Relaxed structures from a DFT study of interstitial S inside the layer in free-standing monolayer 2H-WS2

They can include metastable forms and reference structures, such as a clean host or a free molecule. Learned potentials proposed many of the starting structures, and made any amorphous part.

A slab (S73W36, charge -2, net moment 2 μB), relaxed in r2SCAN+rVV10:
109
Lattice="19.0199 0 0 -9.5099 16.4717 0 0 0 19" pbc="T T F"
S 15.578 2.471 7.559
S 8.346 15 7.557
S 0.216 1.955 7.713
S -1.585 4.84 7.824
S -7.694 15.423 7.823
S 3.281 1.838 7.94
S 1.647 4.667 7.94
S 14.154 4.74 8.036
S -3.201 7.423 8.046
S 0.015 7.419 8.019
S 9.597 12.633 8.035
S -6.266 12.733 8.046
S -4.661 15.52 8.019
S 6.388 1.833 8.071
S 9.502 1.832 8.117
S 12.599 1.795 8.083
S 4.799 4.6 8.06
S 7.939 4.586 8.128
S 11.07 4.595 8.137
S 6.357 7.327 8.128
S 3.197 7.361 8.071
S 12.653 7.365 8.13
S 7.93 10.034 8.137
S 11.121 10.02 8.13
S -4.745 10.071 8.11
S -1.583 10.102 8.085
S 1.583 10.088 8.091
S 4.753 10.057 8.117
S -3.138 12.795 8.085
S -0.001 12.81 8.109
S 3.136 12.791 8.124
S 6.269 12.759 8.082
S -1.566 15.543 8.091
S 1.55 15.538 8.124
S 4.679 15.513 8.118
S 9.51 7.32 8.16
S 17.045 0.688 8.278
W -1.643 2.939 9.192
W -9.369 16.324 9.191
W 1.644 2.779 9.413
W 14.215 2.849 9.492
W 0.007 5.536 9.494
W -3.17 5.561 9.535
W 7.99 13.631 9.491
W -7.863 13.691 9.535
W -6.296 16.454 9.494
W 4.769 2.743 9.591
W 3.175 5.504 9.591
W 1.588 8.249 9.629
W -1.584 8.262 9.619
W -4.731 13.713 9.619
W -3.157 16.467 9.629
W 7.923 2.747 9.675
W 11.08 2.746 9.677
W 6.339 5.49 9.673
W 9.501 5.491 9.713
W 12.652 5.554 9.687
W 4.755 8.233 9.675
W 7.922 8.228 9.712
W 11.099 8.238 9.722
W -4.755 8.262 9.677
W 9.551 10.925 9.687
W -6.317 10.967 9.677
W -3.16 10.987 9.668
W -0.005 10.98 9.667
W 3.153 10.958 9.676
W 6.334 10.968 9.676
W -1.587 13.722 9.667
W 1.556 13.709 9.692
W 4.692 13.706 9.701
W 3.121 16.427 9.702
W -0.028 16.468 9.677
W 6.037 16.299 9.843
S -0.088 1.779 10.731
S 15.889 1.934 10.913
S 8.034 15.538 10.912
S -1.568 4.535 10.994
S -7.951 15.591 10.994
S 3.109 1.818 11.06
S 1.544 4.528 11.06
S 14.299 4.6 11.136
S -0.003 7.284 11.145
S 9.548 12.829 11.136
S -4.788 15.572 11.145
S 6.307 1.823 11.198
S 9.501 1.828 11.243
S 12.729 1.86 11.181
S 4.717 4.553 11.18
S -3.142 7.307 11.183
S 3.147 7.295 11.197
S 1.568 10.039 11.227
S -4.733 10.079 11.247
S -1.582 10.052 11.222
S 4.749 10.059 11.243
S -6.338 12.842 11.183
S -3.18 12.82 11.222
S -0.024 12.797 11.246
S 6.391 12.839 11.18
S -1.617 15.555 11.228
S 7.902 4.564 11.253
S 11.099 4.569 11.258
S 6.319 7.306 11.253
S 9.504 7.317 11.283
S 12.701 7.343 11.274
S 7.922 10.073 11.258
S 11.125 10.073 11.273
S 3.13 12.761 11.254
S 1.521 15.547 11.254
S 4.539 15.431 11.443

A slab (S73W36, charge -2, net moment 2 μB), relaxed in rev-vdW-DF2:
109
Lattice="19.0394 0 0 -9.5197 16.4886 0 0 0 19" pbc="T T F"
S 15.6 2.499 7.533
S 8.379 15.009 7.531
S 0.205 1.95 7.725
S -1.588 4.842 7.832
S -7.706 15.44 7.831
S 3.28 1.838 7.948
S 1.645 4.67 7.948
S 14.169 4.741 8.038
S 0.013 7.425 8.028
S 9.604 12.649 8.037
S -4.669 15.535 8.028
S 6.392 1.834 8.079
S 9.511 1.832 8.123
S 12.612 1.794 8.085
S 4.801 4.604 8.068
S 7.946 4.59 8.134
S 11.082 4.6 8.143
S 6.362 7.335 8.134
S -3.205 7.429 8.053
S 3.197 7.367 8.079
S 12.667 7.372 8.136
S 7.938 10.046 8.142
S 11.131 10.032 8.136
S -4.751 10.081 8.118
S -1.585 10.112 8.094
S 1.584 10.099 8.098
S 4.756 10.068 8.123
S -6.274 12.746 8.052
S -3.141 12.808 8.094
S -0.001 12.824 8.118
S 3.142 12.807 8.131
S 6.273 12.774 8.084
S 4.69 15.533 8.125
S -1.568 15.559 8.099
S 1.556 15.554 8.132
S 17.026 0.666 8.236
S 9.52 7.328 8.166
W -1.65 2.933 9.21
W -9.39 16.341 9.209
W 1.639 2.778 9.433
W 14.235 2.844 9.507
W 0.005 5.538 9.516
W 7.994 13.654 9.506
W -6.307 16.472 9.516
W 4.771 2.745 9.612
W 3.176 5.507 9.612
W -3.174 5.561 9.553
W -1.587 8.269 9.64
W 1.588 8.257 9.65
W -7.877 13.708 9.552
W -4.738 13.728 9.64
W 7.93 2.749 9.695
W 11.093 2.749 9.693
W 6.345 5.495 9.693
W 9.511 5.496 9.731
W 12.666 5.558 9.707
W 4.759 8.241 9.694
W 7.929 8.237 9.731
W 11.11 8.247 9.741
W -4.761 8.269 9.697
W 9.56 10.938 9.707
W -6.326 10.979 9.697
W -3.164 10.998 9.688
W -0.004 10.992 9.688
W 3.156 10.972 9.696
W 6.34 10.981 9.692
W -1.589 13.737 9.688
W 1.56 13.725 9.713
W 4.704 13.726 9.718
W 3.132 16.447 9.719
W -3.162 16.483 9.65
W -0.027 16.484 9.697
W 6.063 16.327 9.857
S -0.099 1.774 10.76
S 8.04 15.559 10.949
S 15.908 1.933 10.95
S -1.572 4.531 11.026
S -7.968 15.609 11.026
S 3.106 1.819 11.094
S 1.542 4.528 11.094
S 6.311 1.825 11.23
S 12.747 1.864 11.209
S 4.72 4.557 11.213
S 14.315 4.597 11.166
S -3.146 7.309 11.215
S -0.005 7.288 11.178
S 3.149 7.302 11.23
S 9.551 12.847 11.165
S -6.349 12.858 11.215
S 6.402 12.855 11.208
S -4.797 15.588 11.178
S 9.512 1.83 11.274
S 7.91 4.569 11.285
S 11.111 4.572 11.288
S 6.325 7.314 11.285
S 9.513 7.325 11.314
S 12.713 7.349 11.306
S -4.739 10.088 11.279
S -1.584 10.061 11.255
S 1.571 10.05 11.261
S 4.755 10.071 11.273
S 7.928 10.085 11.288
S 11.135 10.084 11.306
S -3.185 12.834 11.255
S -0.023 12.811 11.279
S 3.139 12.779 11.285
S -1.617 15.572 11.261
S 1.53 15.566 11.286
S 4.557 15.455 11.469

A slab (S163W81, charge -2, net moment 2 μB), relaxed in r2SCAN+rVV10:
244
Lattice="28.5298 0 0 -14.2649 24.7075 0 0 0 19" pbc="T T F"
S 25.076 2.485 7.556
S 13.097 23.22 7.565
S 0.22 1.957 7.698
S -1.595 4.868 7.821
S -12.436 23.639 7.823
S 3.294 1.832 7.934
S 1.648 4.683 7.934
S 23.646 4.767 8.046
S 0.012 7.457 8.038
S 14.364 20.839 8.049
S -9.388 23.735 8.038
S 6.414 1.824 8.085
S 22.083 1.798 8.1
S 4.811 4.608 8.061
S 3.202 7.389 8.086
S -3.218 7.467 8.076
S 1.595 10.134 8.144
S -1.597 10.152 8.149
S -10.994 20.933 8.077
S -7.858 20.994 8.149
S 11.013 20.969 8.104
S 9.407 23.73 8.124
S -6.277 23.767 8.143
S 9.548 1.827 8.173
S 12.689 1.831 8.215
S 15.832 1.834 8.219
S 18.968 1.833 8.184
S 7.964 4.588 8.152
S 11.114 4.583 8.211
S 14.264 4.584 8.237
S 17.41 4.592 8.229
S 20.55 4.612 8.181
S 6.37 7.349 8.152
S 9.531 7.333 8.209
S 12.688 7.329 8.247
S 18.993 7.35 8.244
S 22.134 7.413 8.181
S -4.783 10.138 8.2
S 4.772 10.101 8.174
S 7.941 10.079 8.212
S 11.106 10.069 8.247
S 3.172 12.837 8.2
S 6.346 12.819 8.217
S 9.517 12.806 8.239
S -3.179 12.852 8.219
S -0.003 12.852 8.199
S 7.919 15.539 8.222
S 11.097 15.527 8.232
S 14.277 15.519 8.246
S -4.75 15.56 8.241
S -1.588 15.57 8.228
S 1.577 15.566 8.219
S 4.744 15.551 8.216
S -9.463 18.242 8.201
S 12.684 18.236 8.185
S 15.901 18.207 8.183
S -6.31 18.274 8.219
S -3.16 18.293 8.227
S -0.007 18.298 8.225
S 3.148 18.29 8.216
S 6.306 18.269 8.201
S 9.487 18.255 8.188
S -4.722 21.024 8.198
S -1.581 21.036 8.218
S 1.564 21.034 8.215
S 4.712 21.022 8.197
S 7.861 20.995 8.172
S -3.147 23.782 8.199
S -0.01 23.786 8.214
S 3.125 23.778 8.198
S 6.264 23.761 8.171
S 26.556 0.696 8.264
S 15.843 7.333 8.26
S 14.268 10.068 8.27
S 17.427 10.077 8.274
S 20.582 10.105 8.25
S -6.348 12.834 8.25
S 12.687 12.799 8.261
S 15.855 12.799 8.274
S 19.02 12.812 8.271
S -7.91 15.539 8.251
S 17.457 15.517 8.251
W -1.643 2.95 9.175
W -14.12 24.556 9.178
W 1.648 2.782 9.398
W 23.716 2.861 9.489
W -3.177 5.582 9.542
W 0.006 5.553 9.492
W -12.606 21.911 9.544
W 12.75 21.851 9.495
W -11.039 24.682 9.492
W 4.779 2.742 9.587
W 3.179 5.513 9.587
W 7.935 2.744 9.7
W 20.581 2.751 9.712
W 6.346 5.494 9.683
W 22.151 5.573 9.714
W 4.76 8.245 9.701
W -4.769 8.289 9.725
W -1.587 8.286 9.65
W 1.595 8.27 9.653
W 0.003 11.005 9.73
W 3.173 10.994 9.739
W 14.317 19.142 9.717
W -11.056 19.178 9.727
W 7.896 19.179 9.747
W 11.087 19.192 9.716
W -9.469 21.936 9.651
W 6.295 21.936 9.747
W 9.437 21.932 9.72
W -6.318 21.953 9.73
W -7.892 24.699 9.652
W -4.743 24.704 9.738
W 4.708 24.702 9.745
W 7.864 24.659 9.718
W 12.677 -0.002 9.775
W 11.096 2.745 9.765
W 14.258 2.746 9.789
W 17.419 2.748 9.776
W 9.511 5.49 9.755
W 12.676 5.49 9.797
W 15.841 5.494 9.808
W 19.004 5.503 9.784
W 7.925 8.237 9.756
W 11.093 8.234 9.8
W 14.26 8.236 9.825
W 17.426 8.243 9.826
W 20.589 8.271 9.797
W -6.344 11.007 9.805
W -3.169 11.012 9.758
W 6.34 10.982 9.766
W 9.508 10.977 9.799
W 12.678 10.976 9.826
W 15.847 10.979 9.84
W 19.016 10.992 9.835
W -7.919 13.73 9.828
W -4.751 13.739 9.806
W -1.583 13.74 9.783
W 1.585 13.734 9.772
W 4.751 13.725 9.777
W 7.922 13.72 9.792
W 11.093 13.716 9.81
W 14.267 13.715 9.828
W 17.442 13.717 9.835
W 15.872 16.44 9.799
W -9.49 16.456 9.805
W -6.327 16.469 9.806
W -3.164 16.475 9.8
W -0.002 16.474 9.791
W 3.162 16.466 9.783
W 6.326 16.456 9.778
W 9.505 16.456 9.78
W 12.682 16.45 9.787
W -7.898 19.202 9.758
W -4.742 19.212 9.782
W -1.584 19.215 9.791
W 1.573 19.21 9.786
W 4.732 19.201 9.771
W -3.164 21.958 9.771
W -0.009 21.958 9.782
W 3.145 21.951 9.77
W 10.79 24.526 9.826
W 1.565 24.703 9.776
S -0.086 1.782 10.712
S 25.401 1.934 10.889
S 12.792 23.774 10.895
S 3.11 1.819 11.049
S -1.568 4.54 10.983
S 1.545 4.53 11.049
S -12.703 23.827 10.984
S 23.812 4.606 11.141
S 14.311 21.063 11.145
S 6.303 1.827 11.209
S 22.25 1.863 11.191
S 4.714 4.552 11.177
S -3.142 7.311 11.206
S 0.001 7.287 11.157
S 3.148 7.291 11.21
S -11.089 21.077 11.207
S 11.152 21.082 11.195
S -9.539 23.811 11.157
S 9.485 1.829 11.298
S 12.666 1.827 11.341
S 15.845 1.824 11.344
S 19.031 1.829 11.307
S 7.893 4.564 11.275
S 11.073 4.567 11.336
S 20.624 4.571 11.297
S 6.314 7.299 11.276
S 9.487 7.307 11.334
S 22.209 7.35 11.317
S 1.583 10.046 11.273
S 4.742 10.045 11.299
S -4.733 10.074 11.33
S -1.571 10.052 11.279
S 7.907 10.051 11.337
S -3.155 12.812 11.35
S 0.006 12.802 11.328
S 3.165 12.798 11.328
S 6.33 12.8 11.343
S 4.747 15.547 11.345
S 1.584 15.55 11.348
S 7.917 15.555 11.347
S -9.492 18.317 11.331
S -6.332 18.315 11.349
S 3.161 18.295 11.346
S 6.325 18.288 11.331
S 9.513 18.311 11.311
S 12.686 18.319 11.301
S 15.885 18.303 11.319
S -1.591 21.05 11.347
S 1.575 21.044 11.345
S 4.734 21.036 11.329
S 7.89 21.004 11.299
S -7.931 21.067 11.278
S -4.761 21.057 11.327
S -6.359 23.801 11.272
S -3.183 23.795 11.327
S -0.012 23.791 11.343
S 3.152 23.787 11.328
S 6.287 23.785 11.296
S 14.254 4.568 11.363
S 17.436 4.568 11.353
S 12.664 7.311 11.372
S 15.844 7.313 11.385
S 19.026 7.318 11.367
S 11.079 10.056 11.373
S 14.255 10.06 11.395
S 17.435 10.064 11.4
S 20.614 10.078 11.381
S -6.325 12.82 11.381
S 9.498 12.805 11.365
S 12.671 12.809 11.386
S 15.849 12.811 11.4
S 19.029 12.816 11.4
S -7.91 15.566 11.382
S -4.743 15.564 11.372
S -1.578 15.557 11.358
S 11.089 15.56 11.356
S 14.266 15.562 11.369
S 17.45 15.558 11.382
S -3.167 18.308 11.358
S -0.002 18.301 11.356
S 9.303 23.674 11.444
